Relaxed structures from a DFT study of Ru on Mo's site at the top of the slip by 1/2[11-1] on (112) in Mo (Im-3m)

They can include metastable forms and reference structures, such as a clean host or a free molecule. Learned potentials proposed many of the starting structures, and made any amorphous part.

A guest at one site (Mo101Ru), relaxed in r2SCAN with the slip held:
102
Lattice="0 -8.9119 0 8.1861 4.4559 0 0.6458 -2.228 22.0509" pbc="T T T"
Mo 0.911 -6.684 0.549
Mo 3.638 -6.683 0.547
Mo 0.91 -2.229 0.547
Mo 3.639 -2.229 0.547
Mo 6.365 -2.227 0.548
Mo 6.367 2.228 0.549
Mo 1.82 -4.455 1.835
Mo 4.548 -4.456 1.837
Mo 7.278 -4.456 1.836
Mo 1.819 -0.001 1.833
Mo 4.545 0 1.836
Mo 7.277 0 1.837
Mo 2.728 -6.683 3.126
Mo 2.729 -2.229 3.125
Mo 5.46 -2.229 3.126
Mo 8.184 -2.227 3.123
Mo 5.458 2.229 3.125
Mo 8.185 2.227 3.125
Mo 0.908 -8.912 4.419
Mo 0.909 -4.456 4.417
Mo 3.638 -4.456 4.416
Mo 6.369 -4.455 4.421
Mo 3.643 -0.001 4.399
Mo 6.364 0 4.411
Mo 1.819 -6.686 5.703
Mo 4.546 -6.683 5.702
Mo 1.818 -2.227 5.703
Mo 4.544 -2.228 5.703
Mo 7.28 -2.226 5.708
Mo 7.279 2.226 5.708
Mo 2.727 -4.457 6.99
Mo 5.463 -4.455 6.979
Mo 8.198 -4.456 6.984
Mo 2.725 0.001 6.958
Mo 5.449 0 6.979
Mo 8.181 0 6.967
Mo 0.91 -6.673 8.278
Mo 3.634 -6.689 8.259
Mo 0.914 -2.237 8.274
Mo 3.632 -2.224 8.258
Mo 6.37 -2.222 8.262
Mo 6.369 2.221 8.264
Ru 1.884 -8.911 9.44
Mo 4.583 -4.454 9.542
Mo 7.248 0.002 9.54
Mo 1.813 -4.456 9.557
Mo 7.268 -4.459 9.559
Mo 4.49 -0.002 9.558
Mo 1.532 -6.756 10.998
Mo 4.297 -6.66 11.046
Mo 4.291 -2.253 11.048
Mo 1.532 -2.157 10.996
Mo 7.025 -2.242 11.033
Mo 7.027 2.244 11.037
Mo 2.471 -8.912 12.259
Mo 2.455 -4.458 12.313
Mo 5.19 -4.456 12.315
Mo 5.191 0 12.303
Mo 7.943 0 12.295
Mo 7.911 -4.454 12.351
Mo 0.652 -6.69 13.587
Mo 3.369 -6.687 13.587
Mo 6.103 -6.692 13.608
Mo 0.652 -2.223 13.587
Mo 3.369 -2.224 13.588
Mo 6.102 -2.22 13.607
Mo 1.559 -8.912 14.873
Mo 1.557 -4.456 14.864
Mo 4.285 -4.456 14.872
Mo 7.012 -4.456 14.877
Mo 4.275 0 14.861
Mo 7.016 0 14.866
Mo 2.464 -6.681 16.155
Mo 5.193 -6.684 16.156
Mo 2.465 -2.23 16.154
Mo 5.193 -2.228 16.156
Mo 7.924 -2.227 16.161
Mo 7.923 2.227 16.162
Mo 0.646 -8.911 17.445
Mo 3.376 -8.912 17.447
Mo 0.645 -4.456 17.445
Mo 3.374 -4.456 17.446
Mo 6.103 -0.001 17.445
Mo 6.101 -4.456 17.45
Mo 1.556 -6.684 18.736
Mo 4.283 -6.685 18.736
Mo 7.014 -6.684 18.736
Mo 1.556 -2.227 18.736
Mo 4.284 -2.227 18.735
Mo 7.012 -2.228 18.735
Mo 2.464 -8.911 20.024
Mo 2.463 -4.456 20.025
Mo 5.192 -4.457 20.024
Mo 7.924 -4.457 20.026
Mo 5.194 0 20.025
Mo 7.924 0.001 20.023
Mo 0.645 -6.684 21.311
Mo 3.375 -6.684 21.311
Mo 6.103 -6.685 21.312
Mo 0.645 -2.228 21.312
Mo 3.375 -2.227 21.312
Mo 6.105 -2.227 21.312

A guest at one site (Mo101Ru), relaxed in r2SCAN with the slip held:
102
Lattice="0 -8.9119 0 8.1861 4.4559 0 0.6458 -2.228 22.0509" pbc="T T T"
Mo 0.911 -6.684 0.547
Mo 3.636 -6.684 0.548
Mo 0.91 -2.228 0.547
Mo 3.638 -2.228 0.549
Mo 6.367 -2.228 0.548
Mo 6.368 2.228 0.548
Mo 1.819 -4.456 1.836
Mo 4.548 -4.456 1.835
Mo 7.276 -4.456 1.835
Mo 1.818 -0.001 1.836
Mo 4.549 0 1.836
Mo 7.277 0.001 1.835
Mo 2.731 -6.684 3.122
Mo 2.727 -2.228 3.125
Mo 5.462 -2.228 3.13
Mo 8.185 -2.228 3.126
Mo 5.453 2.228 3.123
Mo 8.186 2.228 3.126
Mo 0.909 -8.908 4.417
Mo 0.909 -4.46 4.417
Mo 3.638 -4.455 4.412
Mo 6.368 -4.457 4.417
Mo 3.637 -0.002 4.412
Mo 6.367 0.001 4.417
Mo 1.822 -6.685 5.684
Mo 4.545 -6.684 5.705
Mo 1.815 -2.228 5.703
Mo 4.544 -2.227 5.704
Mo 7.291 -2.228 5.712
Mo 7.269 2.228 5.691
Mo 2.723 -4.473 6.974
Mo 5.464 -4.453 6.968
Mo 8.185 -4.47 6.98
Mo 2.722 0.018 6.975
Mo 5.465 -0.002 6.969
Mo 8.184 0.012 6.979
Ru 0.924 -6.684 8.2
Mo 3.641 -6.684 8.265
Mo 0.905 -2.228 8.262
Mo 3.634 -2.228 8.253
Mo 6.36 -2.228 8.263
Mo 6.365 2.227 8.275
Mo 1.845 -8.931 9.549
Mo 1.842 -4.436 9.543
Mo 4.52 -4.446 9.538
Mo 7.281 -4.408 9.509
Mo 4.518 -0.012 9.537
Mo 7.281 -0.047 9.513
Mo 1.548 -6.678 10.964
Mo 4.279 -6.685 11.03
Mo 4.292 -2.227 11.039
Mo 7.045 2.228 11.011
Mo 1.555 -2.233 11.055
Mo 6.986 -2.229 11.058
Mo 2.463 -8.907 12.301
Mo 2.463 -4.463 12.301
Mo 5.195 -4.464 12.32
Mo 7.923 -4.452 12.308
Mo 5.196 0.009 12.32
Mo 7.92 -0.002 12.312
Mo 0.648 -6.684 13.587
Mo 3.366 -6.684 13.59
Mo 6.107 -6.683 13.595
Mo 0.648 -2.228 13.604
Mo 3.378 -2.228 13.607
Mo 6.101 -2.228 13.608
Mo 1.554 -8.909 14.869
Mo 1.554 -4.458 14.87
Mo 4.283 -4.457 14.872
Mo 7.016 -4.456 14.873
Mo 4.283 0.002 14.871
Mo 7.015 -0.001 14.875
Mo 2.465 -6.684 16.157
Mo 5.194 -6.684 16.157
Mo 2.466 -2.227 16.16
Mo 5.193 -2.229 16.162
Mo 7.923 -2.227 16.159
Mo 7.921 2.228 16.16
Mo 0.646 -8.912 17.448
Mo 3.374 -8.911 17.448
Mo 0.647 -4.456 17.449
Mo 3.374 -4.457 17.45
Mo 6.103 -4.456 17.448
Mo 6.102 0.001 17.449
Mo 1.555 -6.684 18.738
Mo 4.284 -6.684 18.738
Mo 7.014 -6.685 18.738
Mo 1.555 -2.228 18.737
Mo 4.284 -2.228 18.739
Mo 7.013 -2.228 18.738
Mo 2.464 -8.912 20.026
Mo 2.465 -4.456 20.026
Mo 5.194 -4.457 20.026
Mo 7.923 -4.456 20.026
Mo 5.194 0 20.026
Mo 7.922 0 20.026
Mo 0.645 -6.684 21.313
Mo 3.375 -6.683 21.311
Mo 6.103 -6.683 21.313
Mo 0.646 -2.228 21.312
Mo 3.375 -2.229 21.311
Mo 6.102 -2.228 21.313

A guest at one site (Mo101Ru), relaxed in r2SCAN with the slip held:
102
Lattice="0 -8.9119 0 8.1861 4.4559 0 0.6458 -2.228 22.0509" pbc="T T T"
Mo 0.909 -6.684 0.548
Mo 3.638 -6.683 0.549
Mo 0.909 -2.228 0.548
Mo 3.637 -2.229 0.549
Mo 6.368 -2.228 0.548
Mo 6.368 2.228 0.548
Mo 1.818 -4.456 1.836
Mo 4.547 -4.456 1.833
Mo 7.282 -4.456 1.845
Mo 1.817 0.001 1.835
Mo 4.549 0 1.831
Mo 7.273 0 1.834
Mo 2.729 -6.686 3.127
Mo 2.729 -2.225 3.127
Mo 5.457 -2.229 3.122
Mo 8.186 -2.229 3.127
Mo 5.457 2.229 3.122
Mo 8.186 2.229 3.127
Mo 0.928 -8.912 4.435
Mo 0.902 -4.455 4.404
Mo 3.639 -4.456 4.41
Mo 6.355 -4.456 4.422
Mo 3.642 0 4.392
Mo 6.364 -0.001 4.413
Mo 1.82 -6.668 5.692
Mo 4.539 -6.708 5.707
Mo 1.822 -2.243 5.693
Mo 4.538 -2.204 5.707
Mo 7.284 -2.234 5.698
Mo 7.284 2.233 5.698
Mo 2.733 -4.455 6.961
Mo 5.449 -4.457 6.974
Mo 8.172 -4.456 6.966
Ru 2.724 0.001 6.967
Mo 5.472 0 6.963
Mo 8.195 -0.001 6.974
Mo 0.922 -6.704 8.234
Mo 0.92 -2.207 8.234
Mo 3.636 -6.674 8.261
Mo 3.639 -2.238 8.262
Mo 6.354 -2.228 8.255
Mo 6.358 2.227 8.255
Mo 1.804 -8.913 9.545
Mo 1.841 -4.455 9.529
Mo 4.523 -4.459 9.547
Mo 7.304 -4.454 9.53
Mo 4.533 0.002 9.497
Mo 7.283 -0.001 9.526
Mo 1.548 -6.699 11.025
Mo 4.294 -6.692 11.025
Mo 1.551 -2.212 11.026
Mo 4.291 -2.221 11.024
Mo 7.012 -2.224 11.034
Mo 7.008 2.225 11.033
Mo 2.466 -8.913 12.317
Mo 2.466 -4.457 12.299
Mo 5.196 -4.456 12.324
Mo 7.921 -4.456 12.314
Mo 5.189 0.001 12.307
Mo 7.924 0 12.311
Mo 0.646 -6.684 13.602
Mo 3.373 -6.683 13.6
Mo 6.104 -6.684 13.603
Mo 0.646 -2.229 13.601
Mo 3.374 -2.228 13.6
Mo 6.103 -2.228 13.602
Mo 1.554 -8.911 14.874
Mo 1.557 -4.455 14.871
Mo 4.284 -4.456 14.872
Mo 7.013 -4.457 14.878
Mo 4.285 -0.001 14.876
Mo 7.011 0 14.873
Mo 2.465 -6.684 16.161
Mo 5.192 -6.684 16.162
Mo 2.465 -2.228 16.161
Mo 5.194 -2.228 16.161
Mo 7.922 -2.227 16.161
Mo 7.923 2.227 16.162
Mo 0.646 -4.456 17.449
Mo 3.374 -4.456 17.45
Mo 6.103 -4.456 17.449
Mo 0.646 -8.912 17.451
Mo 3.374 -8.912 17.45
Mo 6.104 0 17.45
Mo 1.555 -6.684 18.738
Mo 4.284 -6.684 18.739
Mo 7.013 -6.685 18.739
Mo 1.555 -2.228 18.739
Mo 4.284 -2.228 18.739
Mo 7.013 -2.228 18.739
Mo 2.465 -8.912 20.028
Mo 2.465 -4.456 20.026
Mo 5.194 -4.457 20.026
Mo 7.922 -4.456 20.027
Mo 5.193 0.001 20.026
Mo 7.922 0.001 20.028
Mo 0.647 -6.684 21.313
Mo 3.374 -6.684 21.311
Mo 6.104 -6.683 21.316
Mo 0.645 -2.228 21.313
Mo 3.375 -2.228 21.313
Mo 6.102 -2.228 21.314

A guest at one site (Mo101Ru), relaxed in r2SCAN with the slip held:
102
Lattice="0 -8.9119 0 8.1861 4.4559 0 0.6458 -2.228 22.0509" pbc="T T T"
Ru 0.91 -6.684 0.543
Mo 3.654 -6.684 0.544
Mo 0.909 -2.228 0.545
Mo 3.632 -2.228 0.546
Mo 6.351 -2.228 0.546
Mo 6.374 2.228 0.545
Mo 4.538 -4.459 1.829
Mo 1.818 -4.441 1.837
Mo 7.287 -4.432 1.817
Mo 1.818 -0.015 1.838
Mo 4.538 0.004 1.828
Mo 7.287 -0.023 1.818
Mo 2.711 -6.683 3.091
Mo 2.733 -2.228 3.124
Mo 5.46 -2.227 3.113
Mo 8.182 -2.229 3.134
Mo 5.47 2.228 3.107
Mo 8.187 2.227 3.116
Mo 0.909 -8.91 4.4
Mo 0.909 -4.458 4.4
Mo 3.638 -4.456 4.401
Mo 6.368 -4.456 4.402
Mo 3.638 0.001 4.401
Mo 6.368 0 4.402
Mo 1.821 -6.684 5.689
Mo 4.544 -6.684 5.679
Mo 1.819 -2.228 5.69
Mo 4.552 -2.228 5.69
Mo 7.275 -2.228 5.695
Mo 7.277 2.228 5.691
Mo 2.73 -4.456 6.96
Mo 5.456 -4.456 6.962
Mo 8.186 -4.455 6.961
Mo 2.73 0 6.961
Mo 5.456 0.001 6.962
Mo 8.187 0 6.961
Mo 3.639 -6.683 8.25
Mo 3.636 -2.228 8.25
Mo 6.367 -2.228 8.249
Mo 6.367 2.228 8.248
Mo 0.912 -6.684 8.251
Mo 0.91 -2.228 8.252
Mo 1.818 -8.912 9.532
Mo 1.819 -4.456 9.533
Mo 4.547 -4.455 9.531
Mo 7.277 -4.457 9.533
Mo 4.55 -0.002 9.533
Mo 7.276 0.003 9.531
Mo 1.554 -6.684 11.037
Mo 4.285 -6.683 11.034
Mo 1.556 -2.228 11.037
Mo 4.283 -2.229 11.035
Mo 7.012 -2.227 11.034
Mo 7.014 2.227 11.037
Mo 2.466 -8.911 12.318
Mo 2.465 -4.456 12.318
Mo 5.195 -4.456 12.318
Mo 7.923 -4.456 12.318
Mo 5.192 0 12.319
Mo 7.922 0 12.318
Mo 0.645 -6.684 13.608
Mo 3.375 -6.683 13.606
Mo 6.103 -6.684 13.607
Mo 0.646 -2.228 13.608
Mo 3.375 -2.23 13.607
Mo 6.103 -2.228 13.607
Mo 1.556 -8.912 14.879
Mo 1.556 -4.456 14.878
Mo 4.285 -4.456 14.882
Mo 7.012 -4.456 14.88
Mo 4.283 0 14.879
Mo 7.013 0 14.879
Mo 2.465 -6.683 16.167
Mo 5.194 -6.684 16.166
Mo 2.465 -2.228 16.167
Mo 5.194 -2.228 16.167
Mo 7.922 -2.228 16.166
Mo 7.922 2.228 16.166
Mo 3.376 -8.912 17.45
Mo 0.643 -8.912 17.455
Mo 0.646 -4.456 17.455
Mo 3.374 -4.456 17.453
Mo 6.109 -4.456 17.465
Mo 6.1 0 17.454
Mo 1.555 -6.687 18.746
Mo 4.284 -6.683 18.743
Mo 7.013 -6.683 18.745
Mo 1.556 -2.225 18.746
Mo 4.284 -2.228 18.743
Mo 7.013 -2.229 18.745
Mo 2.468 -8.912 20.01
Mo 2.465 -4.456 20.028
Mo 5.181 -4.456 20.039
Mo 5.19 0 20.032
Mo 7.918 0 20.021
Mo 7.94 -4.456 20.055
Mo 0.647 -6.668 21.304
Mo 3.364 -6.707 21.324
Mo 6.112 -6.681 21.314
Mo 0.648 -2.243 21.305
Mo 3.363 -2.205 21.325
Mo 6.113 -2.231 21.314

A guest at one site (Mo101Ru), relaxed in r2SCAN with the slip held:
102
Lattice="0 -8.9119 0 8.1861 4.4559 0 0.6458 -2.228 22.0509" pbc="T T T"
Mo 3.629 -6.681 0.542
Mo 3.629 -2.231 0.542
Mo 6.378 -2.205 0.531
Mo 6.378 2.205 0.531
Mo 0.908 -6.7 0.552
Mo 0.908 -2.213 0.551
Mo 1.802 -4.456 1.803
Mo 4.561 -4.456 1.818
Mo 7.277 -4.456 1.828
Mo 1.824 0 1.836
Mo 4.551 0 1.825
Mo 7.273 0 1.846
Mo 2.729 -6.683 3.113
Mo 2.729 -2.229 3.113
Mo 5.458 -2.229 3.115
Mo 8.186 -2.225 3.112
Mo 5.457 2.229 3.115
Mo 8.186 2.225 3.112
Mo 0.91 -8.912 4.403
Mo 0.911 -4.456 4.403
Mo 3.633 -4.455 4.393
Mo 6.368 -4.456 4.404
Mo 3.642 0 4.404
Mo 6.366 0 4.408
Mo 1.82 -6.684 5.69
Mo 4.547 -6.684 5.69
Mo 1.82 -2.228 5.69
Mo 4.547 -2.228 5.691
Mo 7.277 -2.229 5.69
Mo 7.277 2.229 5.69
Mo 2.729 -4.457 6.961
Mo 5.457 -4.456 6.96
Mo 8.186 -4.456 6.964
Mo 2.727 0 6.962
Mo 5.459 0 6.962
Mo 8.186 0 6.962
Mo 0.91 -6.684 8.251
Mo 3.639 -6.684 8.25
Mo 0.91 -2.228 8.25
Mo 3.637 -2.228 8.251
Mo 6.367 -2.229 8.253
Mo 6.367 2.23 8.252
Mo 1.821 -8.911 9.533
Mo 1.819 -4.457 9.533
Mo 4.546 -4.455 9.533
Mo 7.276 -4.457 9.534
Mo 4.548 0 9.532
Mo 7.278 0 9.533
Mo 1.554 -6.684 11.038
Mo 4.284 -6.684 11.038
Mo 1.556 -2.227 11.037
Mo 4.286 -2.229 11.037
Mo 7.013 -2.227 11.037
Mo 7.011 2.227 11.037
Mo 2.465 -8.914 12.318
Mo 2.465 -4.455 12.318
Mo 5.195 -4.456 12.32
Mo 7.922 -4.456 12.32
Mo 5.193 0 12.32
Mo 7.922 0.001 12.32
Mo 0.646 -6.684 13.608
Mo 3.373 -6.684 13.609
Mo 6.104 -6.684 13.608
Mo 0.646 -2.228 13.607
Mo 3.375 -2.228 13.611
Mo 6.102 -2.227 13.609
Mo 1.555 -8.912 14.881
Mo 1.555 -4.455 14.88
Mo 4.285 -4.456 14.88
Mo 7.012 -4.456 14.88
Mo 4.285 0 14.88
Mo 7.012 0 14.88
Mo 2.466 -6.684 16.162
Mo 5.19 -6.684 16.166
Mo 2.464 -2.228 16.166
Mo 5.199 -2.229 16.177
Mo 7.921 -2.228 16.167
Mo 7.922 2.228 16.167
Mo 0.646 -8.909 17.458
Mo 3.374 -8.913 17.455
Mo 0.646 -4.459 17.458
Mo 3.374 -4.455 17.455
Mo 6.103 -4.455 17.457
Mo 6.103 -0.001 17.457
Mo 1.559 -6.684 18.724
Mo 4.281 -6.684 18.745
Mo 7.008 -6.684 18.734
Mo 1.555 -2.228 18.742
Mo 4.271 -2.228 18.752
Mo 7.03 -2.228 18.768
Mo 2.453 -8.889 20.039
Mo 2.454 -4.479 20.039
Mo 5.203 -4.453 20.028
Mo 7.924 -4.471 20.019
Mo 5.203 -0.003 20.029
Mo 7.923 0.016 20.018
Ru 0.646 -6.684 21.311
Mo 3.39 -6.684 21.309
Mo 6.109 -6.684 21.311
Mo 0.646 -2.228 21.311
Mo 3.368 -2.228 21.311
Mo 6.087 -2.228 21.312
